Relaxed structures: Ta2Mo13

One point defect at a time was put into Ta2Mo13: Ta-on-Mo antisite (site 1 of 7); Mo vacancy (site 4 of 7). The perfect cell has 30 atoms. Its lattice was held, and the atoms relaxed.

Ta2Mo13 (P-1), relaxed in r2SCAN:
{"group": "P-1", "cell": {"a": 5.252, "b": 7.082, "c": 7.09, "alpha": 66.44, "beta": 82.3, "gamma": 82.33}, "sites": [["Mo", "1a", 0, 0, 0], ["Mo", "2i", 0.0655, 0.3994, 0.7367], ["Mo", "2i", 0.2035, 0.2024, 0.1957], ["Mo", "2i", 0.2658, 0.5994, 0.9325], ["Mo", "2i", 0.3366, 0.0004, 0.6691], ["Mo", "2i", 0.3967, 0.4023, 0.3987], ["Mo", "2i", 0.4693, 0.8, 0.1314], ["Ta", "2i", 0.1328, 0.8009, 0.4667]]}

Ta2Mo13 (P-1), relaxed in PBEsol:
{"group": "P-1", "cell": {"a": 5.216, "b": 7.036, "c": 7.042, "alpha": 66.47, "beta": 82.28, "gamma": 82.34}, "sites": [["Mo", "1a", 0, 0, 0], ["Mo", "2i", 0.0654, 0.3995, 0.7365], ["Mo", "2i", 0.2035, 0.2023, 0.1959], ["Mo", "2i", 0.2659, 0.5993, 0.9328], ["Mo", "2i", 0.3362, 0.0003, 0.669], ["Mo", "2i", 0.3972, 0.402, 0.3987], ["Mo", "2i", 0.4692, 0.8, 0.1315], ["Ta", "2i", 0.133, 0.8006, 0.4667]]}

A neutral Ta-on-Mo antisite (site 1 of 7) in Ta2Mo13 (P-1), 30-atom cell, relaxed in r2SCAN:
{"group": "P-1", "cell": {"a": 7.764, "b": 8.235, "c": 9.364, "alpha": 72.98, "beta": 65.57, "gamma": 61.9}, "sites": [["Mo", "1g", 0, 0.5, 0.5], ["Mo", "2i", 0.0673, 0.1338, 0.3988], ["Mo", "2i", 0.0679, 0.6332, 0.8989], ["Mo", "2i", 0.1317, 0.7688, 0.3001], ["Mo", "2i", 0.1326, 0.271, 0.798], ["Mo", "2i", 0.1952, 0.4027, 0.1998], ["Mo", "2i", 0.1974, 0.9018, 0.6966], ["Mo", "2i", 0.2636, 0.5346, 0.6009], ["Mo", "2i", 0.2649, 0.0354, 0.1019], ["Mo", "2i", 0.3306, 0.1666, 0.5029], ["Mo", "2i", 0.3338, 0.6635, 0.0032], ["Mo", "2i", 0.3981, 0.7979, 0.4019], ["Mo", "2i", 0.3985, 0.2977, 0.9011], ["Ta", "1a", 0, 0, 0], ["Ta", "2i", 0.466, 0.4329, 0.3007], ["Ta", "2i", 0.4667, 0.9323, 0.7997]]}

A neutral Ta-on-Mo antisite (site 1 of 7) in Ta2Mo13 (P-1), 30-atom cell, relaxed in PBEsol:
{"group": "P-1", "cell": {"a": 7.716, "b": 8.181, "c": 9.3, "alpha": 84.43, "beta": 65.57, "gamma": 61.87}, "sites": [["Mo", "1h", 0.5, 0.5, 0.5], ["Mo", "2i", 0.0025, 0.6638, 0.9971], ["Mo", "2i", 0.0992, 0.0983, 0.6967], ["Mo", "2i", 0.0997, 0.7685, 0.6998], ["Mo", "2i", 0.1965, 0.2017, 0.4017], ["Mo", "2i", 0.2007, 0.8662, 0.3989], ["Mo", "2i", 0.2017, 0.5345, 0.3992], ["Mo", "2i", 0.2994, 0.6331, 0.101], ["Mo", "2i", 0.3003, 0.9647, 0.1018], ["Mo", "2i", 0.3034, 0.2981, 0.0991], ["Mo", "2i", 0.402, 0.4026, 0.8002], ["Mo", "2i", 0.4034, 0.7292, 0.7981], ["Mo", "2i", 0.4974, 0.8333, 0.5026], ["Ta", "1a", 0, 0, 0], ["Ta", "2i", 0.1008, 0.4331, 0.6994], ["Ta", "2i", 0.3995, 0.0675, 0.7996]]}

A neutral Mo vacancy (site 4 of 7) in Ta2Mo13 (P-1), 30-atom cell, relaxed in r2SCAN:
29
Lattice="0.0018 4.296 -6.4677 4.2985 -7.0281 -0.0022 -6.2044 -2.727 -6.4613" pbc="T T T"
Mo -1.434 -6.21 -10.345
Mo -2.868 -3.891 -10.347
Mo -4.317 -1.582 -10.319
Mo -0.003 -4.298 -9.059
Mo -2.831 0.406 -9.075
Mo -1.435 -1.974 -9.042
Ta -0.953 -7.034 -7.755
Mo -2.425 -4.658 -7.781
Mo -3.808 -2.365 -7.761
Mo 1.454 -2.353 -7.764
Ta 0.007 0.023 -7.762
Mo -1.447 2.378 -7.76
Mo 0.508 -5.057 -6.48
Mo -4.747 -5.041 -6.477
Mo -0.938 -2.719 -6.464
Mo -2.409 -0.417 -6.473
Mo 2.839 -0.398 -6.467
Ta -1.903 -5.46 -5.177
Mo -3.366 -3.119 -5.172
Ta -0.944 1.556 -5.177
Mo -0.456 -7.826 -5.149
Mo 1.895 -3.095 -5.139
Mo 0.506 -0.809 -5.132
Mo 0.939 -5.845 -3.865
Mo -0.479 -3.484 -3.887
Mo -1.883 -1.164 -3.868
Mo 2.415 -3.901 -2.604
Mo -0.476 0.755 -2.584
Mo 0.001 -0.011 -0.026

A neutral Mo vacancy (site 4 of 7) in Ta2Mo13 (P-1), 30-atom cell, relaxed in PBEsol:
29
Lattice="0.0036 4.2678 -6.428 4.2681 -6.9794 -0.0016 -6.1611 -2.7079 -6.4192" pbc="T T T"
Mo -1.424 -6.166 -10.28
Mo -2.85 -3.865 -10.277
Mo -4.283 -1.568 -10.257
Mo -0.001 -4.264 -9.002
Mo -1.424 -1.958 -8.985
Mo -2.813 0.406 -9.016
Ta -0.946 -6.984 -7.708
Mo -2.405 -4.626 -7.729
Mo -3.782 -2.348 -7.713
Mo 1.446 -2.335 -7.714
Ta 0.009 0.023 -7.714
Mo -1.431 2.362 -7.714
Mo -4.717 -5.007 -6.435
Mo 0.504 -5.022 -6.438
Mo -0.931 -2.701 -6.422
Mo -2.389 -0.412 -6.431
Mo 2.822 -0.393 -6.426
Mo -0.456 -7.77 -5.117
Ta -1.891 -5.421 -5.141
Mo -3.341 -3.095 -5.14
Mo 1.883 -3.074 -5.108
Mo 0.503 -0.801 -5.099
Ta -0.937 1.547 -5.143
Mo -0.474 -3.46 -3.859
Mo 0.936 -5.805 -3.841
Mo -1.871 -1.156 -3.844
Mo 2.394 -3.872 -2.586
Mo -0.47 0.749 -2.568
Mo 0 -0.011 -0.025
